Relaxed structures: Fd-3m ZnGa2O4(110) on Pn-3m Cu2O(110)

1 cell of ZnGa2O4(110) on 2 of Cu2O(110), with [1-10] along [1-10]; the film is strained by +1.9% and +1.9% in the plane and −1.2% along its normal. The learned potential PET-MAD placed the film on the substrate, for up to three pairs of terminations. DFT then relaxed up to 6 Å on each side of the interface, with the rest of the substrate held and the rest of the film rigid, and the same atoms of each slab alone.

The strained slab of Fd-3m ZnGa2O4(110) alone (28 Ga, 56 O and 14 Zn atoms), relaxed in r2SCAN+rVV10:
98
Lattice="0 5.996 0 -8.4796 0 0 0 0 34.56" pbc="T T F"
O -0.556 3.13 6.965
O -4.157 3.129 7.308
Ga -2.256 3.129 7.361
Zn -7.675 3.129 8.323
O -6.409 1.604 8.619
O -6.408 4.653 8.619
O -2.524 1.716 8.673
Ga -4.566 1.777 8.697
Ga -4.566 4.48 8.698
O -2.525 4.542 8.673
Zn -1.543 0.131 8.946
Ga -6.628 0.13 9.815
O -4.522 0.131 9.757
O -0.095 0.131 10.135
O -4.306 3.128 10.056
Ga -2.315 3.129 10.123
O -0.344 3.129 10.148
Zn -3.403 0.131 11.465
O -6.683 1.467 11.466
Ga -0.162 1.643 11.479
O -2.204 1.738 11.501
Zn -5.628 3.129 11.536
O -2.204 4.519 11.501
Ga -0.162 4.615 11.48
O -6.683 4.791 11.466
O -0.1 0.13 12.794
O -0.309 3.129 12.795
Ga -6.564 0.131 12.922
Ga -2.324 3.129 12.92
O -4.548 0.131 13.047
O -4.34 3.128 13.048
Zn -1.291 0.133 14.374
O -6.449 1.489 14.373
Ga -4.444 1.628 14.374
O -2.44 1.771 14.373
Zn -7.598 3.127 14.374
O -2.436 4.49 14.373
Ga -4.445 4.627 14.374
O -6.453 4.764 14.373
O -4.549 0.131 15.701
O -4.339 3.128 15.7
Ga -6.564 0.131 15.826
Ga -2.325 3.129 15.828
O -0.1 0.13 15.953
O -0.309 3.129 15.953
Zn -3.358 0.129 17.279
O -6.676 1.492 17.279
Ga -0.205 1.629 17.279
O -2.213 1.766 17.279
Zn -5.531 3.131 17.279
O -2.209 4.487 17.279
Ga -0.204 4.626 17.28
O -6.68 4.769 17.279
O -0.1 0.13 18.605
O -0.309 3.129 18.606
Ga -6.564 0.131 18.733
Ga -2.324 3.129 18.732
O -4.548 0.131 18.858
O -4.34 3.128 18.859
Zn -1.291 0.133 20.185
O -6.449 1.489 20.185
Ga -4.444 1.628 20.185
O -2.44 1.771 20.185
Zn -7.598 3.127 20.185
O -2.436 4.49 20.185
Ga -4.445 4.627 20.185
O -6.453 4.764 20.185
O -4.549 0.131 21.512
O -4.339 3.128 21.511
Ga -6.564 0.131 21.637
Ga -2.325 3.129 21.639
O -0.1 0.13 21.765
O -0.309 3.129 21.764
Zn -5.631 3.128 23.018
Zn -3.402 0.13 23.094
O -6.681 1.467 23.095
Ga -0.161 1.644 23.08
O -2.203 1.736 23.056
O -2.203 4.519 23.057
Ga -0.161 4.613 23.08
O -6.682 4.79 23.095
O -0.093 0.132 24.428
Ga -2.315 3.127 24.434
O -0.347 3.129 24.412
O -4.307 3.127 24.501
Ga -6.628 0.13 24.747
O -4.524 0.132 24.8
Zn -1.533 0.128 25.624
O -2.529 1.706 25.888
Ga -4.563 1.774 25.859
Ga -4.561 4.482 25.857
O -2.531 4.547 25.886
O -6.405 1.601 25.952
O -6.403 4.655 25.951
Zn -7.663 3.128 26.242
O -4.155 3.127 27.246
Ga -2.255 3.127 27.197
O -0.555 3.135 27.594
